Relaxed structures from a DFT study of SiClN(C(CH3)(NCH(CH3)2))(CH(CH3)2) adsorbed on Ni/Si-terminated NiSi(111)

They can include metastable forms and reference structures, such as a clean host or a free molecule. Learned potentials proposed many of the starting structures, and made any amorphous part.

A slab (C8ClH17N2Ni56Si65), relaxed in rev-vdW-DF2 with the first 68 atoms held:
149
Lattice="12.7812 0 0 -2.3901 12.0786 0 0 0 27.5" pbc="T T F"
Si 12.391 1.375 6
Si 5.402 4.395 6
Si 11.195 7.415 6
Si 4.207 10.434 6
Ni 7.761 0.351 6.214
Ni 0.773 3.371 6.214
Ni 6.566 6.391 6.214
Ni -0.422 9.41 6.214
Si 2.795 2.331 6.349
Si 8.588 5.351 6.349
Si 1.6 8.37 6.349
Si 7.393 11.39 6.349
Si 8.068 2.721 6.425
Si 1.08 5.741 6.425
Si 6.873 8.76 6.425
Si -0.115 11.78 6.425
Ni 10.09 1.681 6.56
Ni 3.102 4.701 6.56
Ni 8.895 7.721 6.56
Ni 1.907 10.74 6.56
Si 5.46 0.657 6.774
Si 11.253 3.677 6.774
Si 4.265 6.697 6.774
Si 10.058 9.716 6.774
Ni 4.741 2.824 7.511
Ni 10.534 5.844 7.511
Ni 3.546 8.863 7.511
Ni 9.339 11.883 7.511
Ni 1.213 1.257 7.78
Ni 7.007 4.277 7.78
Ni 0.018 7.296 7.78
Ni 5.811 10.316 7.78
Si 7.483 0.404 8.517
Si 0.494 3.424 8.517
Si 6.288 6.443 8.517
Si -0.701 9.463 8.517
Ni 8.646 2.4 8.731
Ni 1.658 5.42 8.731
Ni 7.451 8.439 8.731
Ni 0.463 11.459 8.731
Si 10.668 1.36 8.866
Si 3.16 1.75 8.942
Si 3.68 4.379 8.866
Si 8.953 4.77 8.942
Si 9.473 7.399 8.866
Si 1.965 7.789 8.942
Si 2.485 10.419 8.866
Si 7.758 10.809 8.942
Ni 5.182 0.71 9.077
Ni 10.975 3.73 9.077
Ni 3.987 6.749 9.077
Ni 9.78 9.769 9.077
Si 6.345 2.706 9.291
Si -0.643 5.725 9.291
Si 5.15 8.745 9.291
Si -1.838 11.765 9.291
Ni -0.167 1.853 10.028
Ni 5.627 4.873 10.028
Ni -1.362 7.892 10.028
Ni 4.432 10.912 10.028
Ni 9.087 0.286 10.296
Ni 2.099 3.305 10.296
Ni 7.892 6.325 10.296
Ni 0.903 9.345 10.296
Si 8.368 2.453 11.033
Si 1.38 5.472 11.033
Si 7.173 8.492 11.033
Si 0.185 11.512 11.033
Ni 3.724 1.42 11.222
Ni 2.55 7.469 11.24
Ni 8.328 10.476 11.194
Ni 9.526 4.462 11.252
Si 5.71 0.316 11.432
Si 11.535 3.387 11.41
Si 4.048 3.775 11.439
Si 4.558 6.406 11.445
Si 10.335 9.423 11.424
Si 11.017 0.773 11.492
Si 9.813 6.832 11.485
Ni 6.05 2.704 11.564
Ni -0.944 5.77 11.582
Ni 4.91 8.755 11.614
Si 2.875 9.78 11.563
Ni -2.133 11.798 11.573
Si 7.247 4.707 11.746
Si 6.031 10.795 11.739
Si 1.442 1.716 11.792
Si 0.233 7.771 11.764
Ni 7.663 0.881 12.517
Ni 0.686 3.902 12.542
Ni 6.506 6.892 12.593
Ni -0.499 9.945 12.557
Ni 2.932 5.274 12.789
Ni 9.943 2.339 12.851
Ni 8.669 8.377 12.899
Ni 1.762 11.304 12.897
Si 8.028 10.518 13.53
Si 3.387 1.298 13.625
Si 9.179 4.375 13.641
Si 2.101 7.255 13.578
Ni 11.495 0.489 13.742
Ni 4.491 3.409 13.677
Ni 10.267 6.494 13.707
Si 6.393 2.26 13.945
Ni 6.838 4.527 13.906
Si -0.565 5.371 13.94
Ni 3.461 9.211 13.904
Ni 5.647 10.789 13.905
Si -1.754 11.402 13.947
Ni 1.039 1.604 13.986
Si 11.891 2.856 14.032
Si 4.89 5.741 13.971
Ni -0.177 7.646 13.951
Si 6.214 8.65 14.035
Si 10.673 8.875 14.011
Si 3.679 11.841 14.055
Si 2.298 3.506 14.224
Si 1.161 9.503 14.248
Si 9.252 0.6 14.255
Si 8.069 6.527 14.302
Si 4.098 7.466 15.427
N 7.459 6.921 15.888
H 8.315 9.463 15.937
C 6.607 8.132 15.954
H 7.245 4.208 16.523
H 9.619 5.234 16.592
Cl 2.547 6.557 16.576
N 5.309 7.919 16.618
C 7.43 9.272 16.565
H 6.852 10.206 16.641
H 5.864 5.132 17.171
C 7.754 6.223 17.157
H 9.836 6.883 17.222
H 4.228 10.373 17.16
C 6.938 4.934 17.295
C 9.25 5.959 17.336
H 7.812 9.002 17.563
H 2.98 9.181 17.602
C 3.956 9.598 17.893
H 7.435 6.911 17.958
C 5.032 8.509 17.958
H 7.102 4.472 18.282
H 9.442 5.538 18.334
H 5.96 9.001 18.274
H 3.758 6.961 18.848
H 3.837 10.074 18.878
C 4.718 7.458 19.03
H 5.5 6.689 19.075
H 4.668 7.951 20.013

A slab (C8ClH17N2Ni56Si65), relaxed in rev-vdW-DF2 with the first 68 atoms held:
149
Lattice="12.7812 0 0 -2.3901 12.0786 0 0 0 27.5" pbc="T T F"
Si 12.391 1.375 6
Si 5.402 4.395 6
Si 11.195 7.415 6
Si 4.207 10.434 6
Ni 7.761 0.351 6.214
Ni 0.773 3.371 6.214
Ni 6.566 6.391 6.214
Ni -0.422 9.41 6.214
Si 2.795 2.331 6.349
Si 8.588 5.351 6.349
Si 1.6 8.37 6.349
Si 7.393 11.39 6.349
Si 8.068 2.721 6.425
Si 1.08 5.741 6.425
Si 6.873 8.76 6.425
Si -0.115 11.78 6.425
Ni 10.09 1.681 6.56
Ni 3.102 4.701 6.56
Ni 8.895 7.721 6.56
Ni 1.907 10.74 6.56
Si 5.46 0.657 6.774
Si 11.253 3.677 6.774
Si 4.265 6.697 6.774
Si 10.058 9.716 6.774
Ni 4.741 2.824 7.511
Ni 10.534 5.844 7.511
Ni 3.546 8.863 7.511
Ni 9.339 11.883 7.511
Ni 1.213 1.257 7.78
Ni 7.007 4.277 7.78
Ni 0.018 7.296 7.78
Ni 5.811 10.316 7.78
Si 7.483 0.404 8.517
Si 0.494 3.424 8.517
Si 6.288 6.443 8.517
Si -0.701 9.463 8.517
Ni 8.646 2.4 8.731
Ni 1.658 5.42 8.731
Ni 7.451 8.439 8.731
Ni 0.463 11.459 8.731
Si 10.668 1.36 8.866
Si 3.16 1.75 8.942
Si 3.68 4.379 8.866
Si 8.953 4.77 8.942
Si 9.473 7.399 8.866
Si 1.965 7.789 8.942
Si 2.485 10.419 8.866
Si 7.758 10.809 8.942
Ni 5.182 0.71 9.077
Ni 10.975 3.73 9.077
Ni 3.987 6.749 9.077
Ni 9.78 9.769 9.077
Si 6.345 2.706 9.291
Si -0.643 5.725 9.291
Si 5.15 8.745 9.291
Si -1.838 11.765 9.291
Ni -0.167 1.853 10.028
Ni 5.627 4.873 10.028
Ni -1.362 7.892 10.028
Ni 4.432 10.912 10.028
Ni 9.087 0.286 10.296
Ni 2.099 3.305 10.296
Ni 7.892 6.325 10.296
Ni 0.903 9.345 10.296
Si 8.368 2.453 11.033
Si 1.38 5.472 11.033
Si 7.173 8.492 11.033
Si 0.185 11.512 11.033
Ni 3.724 1.42 11.221
Ni 2.55 7.469 11.239
Ni 8.327 10.476 11.195
Ni 9.527 4.462 11.252
Si 5.71 0.316 11.432
Si 11.535 3.387 11.41
Si 4.048 3.775 11.439
Si 4.558 6.405 11.445
Si 10.337 9.424 11.424
Si 11.017 0.773 11.492
Si 9.814 6.832 11.484
Ni 6.051 2.703 11.564
Ni -0.943 5.77 11.581
Ni 4.909 8.754 11.613
Si 2.875 9.779 11.565
Ni -2.133 11.798 11.573
Si 7.247 4.708 11.746
Si 6.031 10.795 11.739
Si 1.442 1.716 11.792
Si 0.233 7.771 11.764
Ni 7.663 0.882 12.517
Ni 0.687 3.902 12.542
Ni 6.505 6.895 12.597
Ni -0.497 9.945 12.559
Ni 2.932 5.272 12.789
Ni 9.943 2.34 12.851
Ni 8.673 8.38 12.894
Ni 1.763 11.303 12.899
Si 8.024 10.516 13.532
Si 3.387 1.297 13.625
Si 9.18 4.378 13.641
Si 2.102 7.255 13.576
Ni 11.495 0.488 13.741
Ni 4.493 3.408 13.677
Ni 10.269 6.495 13.706
Si 6.398 2.264 13.945
Ni 6.84 4.531 13.907
Si -0.562 5.372 13.939
Ni 3.47 9.206 13.908
Ni 5.646 10.792 13.905
Si -1.753 11.403 13.947
Ni 1.039 1.604 13.986
Si 11.891 2.856 14.031
Si 4.889 5.736 13.972
Ni -0.175 7.648 13.951
Si 6.187 8.648 14.039
Si 10.674 8.876 14.01
Si 3.678 11.845 14.058
Si 2.299 3.505 14.224
Si 1.165 9.502 14.25
Si 9.254 0.601 14.253
Si 8.069 6.537 14.299
Si 4.096 7.455 15.432
N 7.475 6.941 15.887
H 8.276 9.507 15.935
C 6.601 8.135 15.955
H 7.547 4.22 16.536
H 9.804 5.518 16.612
Cl 2.535 6.552 16.57
N 5.308 7.895 16.624
C 7.398 9.293 16.566
H 6.797 10.211 16.647
H 6.072 5 17.168
C 7.834 6.284 17.162
C 7.161 4.916 17.301
H 9.827 7.176 17.251
H 4.24 10.334 17.252
C 9.349 6.19 17.356
H 7.793 9.031 17.562
H 2.99 9.134 17.664
H 7.431 6.934 17.957
C 5.04 8.441 17.983
C 3.97 9.537 17.961
H 7.366 4.479 18.291
H 5.974 8.918 18.31
H 9.581 5.791 18.355
H 3.757 6.882 18.839
H 5.497 6.57 19.018
C 4.728 7.355 19.021
H 3.86 9.981 18.962
H 4.707 7.809 20.023

A slab (C8ClH17N2Ni56Si65), relaxed in rev-vdW-DF2 with the first 68 atoms held:
149
Lattice="12.7812 0 0 -2.3901 12.0786 0 0 0 27.5" pbc="T T F"
Si 12.391 1.375 6
Si 5.402 4.395 6
Si 11.195 7.415 6
Si 4.207 10.434 6
Ni 7.761 0.351 6.214
Ni 0.773 3.371 6.214
Ni 6.566 6.391 6.214
Ni -0.422 9.41 6.214
Si 2.795 2.331 6.349
Si 8.588 5.351 6.349
Si 1.6 8.37 6.349
Si 7.393 11.39 6.349
Si 8.068 2.721 6.425
Si 1.08 5.741 6.425
Si 6.873 8.76 6.425
Si -0.115 11.78 6.425
Ni 10.09 1.681 6.56
Ni 3.102 4.701 6.56
Ni 8.895 7.721 6.56
Ni 1.907 10.74 6.56
Si 5.46 0.657 6.774
Si 11.253 3.677 6.774
Si 4.265 6.697 6.774
Si 10.058 9.716 6.774
Ni 4.741 2.824 7.511
Ni 10.534 5.844 7.511
Ni 3.546 8.863 7.511
Ni 9.339 11.883 7.511
Ni 1.213 1.257 7.78
Ni 7.007 4.277 7.78
Ni 0.018 7.296 7.78
Ni 5.811 10.316 7.78
Si 7.483 0.404 8.517
Si 0.494 3.424 8.517
Si 6.288 6.443 8.517
Si -0.701 9.463 8.517
Ni 8.646 2.4 8.731
Ni 1.658 5.42 8.731
Ni 7.451 8.439 8.731
Ni 0.463 11.459 8.731
Si 10.668 1.36 8.866
Si 3.16 1.75 8.942
Si 3.68 4.379 8.866
Si 8.953 4.77 8.942
Si 9.473 7.399 8.866
Si 1.965 7.789 8.942
Si 2.485 10.419 8.866
Si 7.758 10.809 8.942
Ni 5.182 0.71 9.077
Ni 10.975 3.73 9.077
Ni 3.987 6.749 9.077
Ni 9.78 9.769 9.077
Si 6.345 2.706 9.291
Si -0.643 5.725 9.291
Si 5.15 8.745 9.291
Si -1.838 11.765 9.291
Ni -0.167 1.853 10.028
Ni 5.627 4.873 10.028
Ni -1.362 7.892 10.028
Ni 4.432 10.912 10.028
Ni 9.087 0.286 10.296
Ni 2.099 3.305 10.296
Ni 7.892 6.325 10.296
Ni 0.903 9.345 10.296
Si 8.368 2.453 11.033
Si 1.38 5.472 11.033
Si 7.173 8.492 11.033
Si 0.185 11.512 11.033
Ni 3.711 1.423 11.227
Ni 9.546 4.447 11.243
Ni 2.522 7.464 11.212
Si 5.705 0.344 11.413
Si 11.05 0.797 11.427
Si 11.556 3.388 11.42
Si 4.504 6.395 11.395
Si 10.329 9.421 11.391
Ni 8.312 10.52 11.43
Si 4.016 3.789 11.498
Si 9.847 6.796 11.458
Si 2.829 9.822 11.475
Ni 6.047 2.731 11.58
Ni -0.933 5.762 11.597
Ni 4.85 8.767 11.567
Ni -2.119 11.789 11.562
Si 7.27 4.703 11.712
Si 1.429 1.736 11.799
Si 0.254 7.759 11.784
Si 6.015 10.75 11.788
Ni 7.654 0.845 12.515
Ni 6.419 6.907 12.51
Ni 0.702 3.925 12.555
Ni -0.504 9.934 12.561
Ni 9.959 2.305 12.837
Ni 8.686 8.284 12.773
Ni 2.987 5.354 12.927
Ni 1.733 11.348 12.852
Si 3.407 1.347 13.63
Si 2.181 7.376 13.607
Ni 11.592 0.47 13.667
Ni 4.496 3.431 13.739
Si 9.172 4.341 13.654
Ni 10.191 6.446 13.737
Ni 3.3 9.432 13.693
Ni 6.853 4.41 13.838
Si 9.383 0.281 13.882
Si 10.686 8.759 13.887
Si -1.548 11.504 13.889
Ni 1.06 1.675 14.003
Si 6.343 2.192 13.956
Si 11.884 2.853 14.045
Si -0.619 5.347 13.972
Si 5.017 5.713 13.985
Ni -0.165 7.6 13.973
Si 5.311 8.389 13.978
Si 8.8 10.341 13.997
Ni 5.504 10.633 14.01
Si 3.617 11.838 14.074
Si 7.901 6.524 14.21
Si 2.292 3.555 14.266
Si 1.091 9.527 14.277
N 5.366 7.069 15.406
Si 7.078 9.751 15.475
H 3.375 7.369 15.776
C 6.84 6.959 15.881
C 4.243 7.173 16.433
N 7.303 8.252 16.405
H 10.041 8.97 16.358
H 6.426 4.928 16.458
H 4.009 4.988 16.524
H 4.451 9.312 16.823
H 8.033 5.456 16.93
C 6.988 5.785 16.855
Cl 6.794 11.197 17.041
C 3.928 5.873 17.175
C 9.518 9.152 17.31
H 8.785 7.187 17.434
C 4.338 8.367 17.372
H 9.228 10.21 17.364
H 2.885 5.927 17.521
C 8.341 8.191 17.492
H 6.622 6.016 17.864
H 3.396 8.424 17.94
H 4.563 5.717 18.056
H 5.165 8.277 18.086
H 10.246 8.966 18.114
C 7.738 8.365 18.893
H 7.306 9.368 19.009
H 6.955 7.625 19.103
H 8.528 8.24 19.649

A slab (C8ClH17N2Ni56Si65), relaxed in rev-vdW-DF2 with the first 68 atoms held:
149
Lattice="12.7812 0 0 -2.3901 12.0786 0 0 0 27.5" pbc="T T F"
Si 12.391 1.375 6
Si 5.402 4.395 6
Si 11.195 7.415 6
Si 4.207 10.434 6
Ni 7.761 0.351 6.214
Ni 0.773 3.371 6.214
Ni 6.566 6.391 6.214
Ni -0.422 9.41 6.214
Si 2.795 2.331 6.349
Si 8.588 5.351 6.349
Si 1.6 8.37 6.349
Si 7.393 11.39 6.349
Si 8.068 2.721 6.425
Si 1.08 5.741 6.425
Si 6.873 8.76 6.425
Si -0.115 11.78 6.425
Ni 10.09 1.681 6.56
Ni 3.102 4.701 6.56
Ni 8.895 7.721 6.56
Ni 1.907 10.74 6.56
Si 5.46 0.657 6.774
Si 11.253 3.677 6.774
Si 4.265 6.697 6.774
Si 10.058 9.716 6.774
Ni 4.741 2.824 7.511
Ni 10.534 5.844 7.511
Ni 3.546 8.863 7.511
Ni 9.339 11.883 7.511
Ni 1.213 1.257 7.78
Ni 7.007 4.277 7.78
Ni 0.018 7.296 7.78
Ni 5.811 10.316 7.78
Si 7.483 0.404 8.517
Si 0.494 3.424 8.517
Si 6.288 6.443 8.517
Si -0.701 9.463 8.517
Ni 8.646 2.4 8.731
Ni 1.658 5.42 8.731
Ni 7.451 8.439 8.731
Ni 0.463 11.459 8.731
Si 10.668 1.36 8.866
Si 3.16 1.75 8.942
Si 3.68 4.379 8.866
Si 8.953 4.77 8.942
Si 9.473 7.399 8.866
Si 1.965 7.789 8.942
Si 2.485 10.419 8.866
Si 7.758 10.809 8.942
Ni 5.182 0.71 9.077
Ni 10.975 3.73 9.077
Ni 3.987 6.749 9.077
Ni 9.78 9.769 9.077
Si 6.345 2.706 9.291
Si -0.643 5.725 9.291
Si 5.15 8.745 9.291
Si -1.838 11.765 9.291
Ni -0.167 1.853 10.028
Ni 5.627 4.873 10.028
Ni -1.362 7.892 10.028
Ni 4.432 10.912 10.028
Ni 9.087 0.286 10.296
Ni 2.099 3.305 10.296
Ni 7.892 6.325 10.296
Ni 0.903 9.345 10.296
Si 8.368 2.453 11.033
Si 1.38 5.472 11.033
Si 7.173 8.492 11.033
Si 0.185 11.512 11.033
Ni 3.725 1.422 11.235
Ni 9.525 4.433 11.2
Ni 2.534 7.463 11.216
Ni 8.324 10.501 11.245
Si 5.771 0.374 11.44
Si 11.52 3.355 11.446
Si 4.557 6.415 11.401
Si 11.028 0.769 11.493
Si 4.029 3.796 11.487
Si 9.831 6.795 11.461
Si 10.333 9.414 11.452
Si 2.82 9.845 11.5
Ni -2.138 11.786 11.538
Ni 6.055 2.738 11.576
Ni -0.935 5.751 11.577
Ni 4.85 8.793 11.572
Si 1.422 1.75 11.79
Si 7.244 4.735 11.785
Si 0.252 7.754 11.792
Si 5.996 10.804 11.753
Ni 0.694 3.934 12.545
Ni 6.491 6.934 12.538
Ni -0.508 9.93 12.597
Ni 7.713 0.901 12.664
Ni 2.963 5.39 12.84
Ni 8.734 8.32 12.822
Ni 1.721 11.409 12.881
Ni 9.98 2.232 12.966
Si 7.835 10.296 13.536
Si 3.46 1.451 13.619
Si 9.225 4.354 13.569
Si 2.209 7.429 13.612
Ni 4.535 3.539 13.723
Ni 10.312 6.485 13.702
Ni 3.292 9.541 13.73
Si -1.227 11.75 13.673
Ni 11.641 0.25 13.759
Si 6.456 2.397 13.93
Si 5.211 8.394 13.927
Ni 5.604 10.676 13.947
Ni 1.106 1.828 14.015
Si 11.888 2.872 14.049
Ni 6.852 4.654 13.981
Si -0.537 5.378 13.961
Si 4.919 5.893 14.021
Ni -0.144 7.652 13.991
Si 3.677 11.909 14.014
Si 10.666 8.818 14.086
Si 8.11 6.518 14.205
Si 2.331 3.688 14.274
Si 1.094 9.557 14.33
Si 9.44 0.408 14.43
Si 9.788 10.719 15.304
H 8.944 3.04 15.815
H 8.407 8.327 15.849
N 9.567 0.291 16.36
H 6.985 1.436 16.367
N 8.323 10.297 16.359
H 10.502 2.844 16.673
H 6.057 8.983 16.698
C 9.409 2.765 16.772
C 8.237 8.865 16.803
Cl -1.711 11.361 16.92
H 6.711 7.37 17.041
C 7.63 11.277 16.998
C 8.989 1.375 17.223
C 7.472 1.235 17.334
C 6.836 8.442 17.257
H 10.342 8.609 17.344
H 9.073 3.499 17.521
H 7.172 0.226 17.652
C 9.343 8.391 17.746
H 9.257 7.298 17.853
H 7.082 1.965 18.059
H 9.42 1.243 18.221
H 6.661 8.58 18.333
C 7.458 11.149 18.491
H 9.275 8.839 18.748
H 7.782 10.169 18.835
H 6.431 11.331 18.832
H 8.123 11.883 18.977
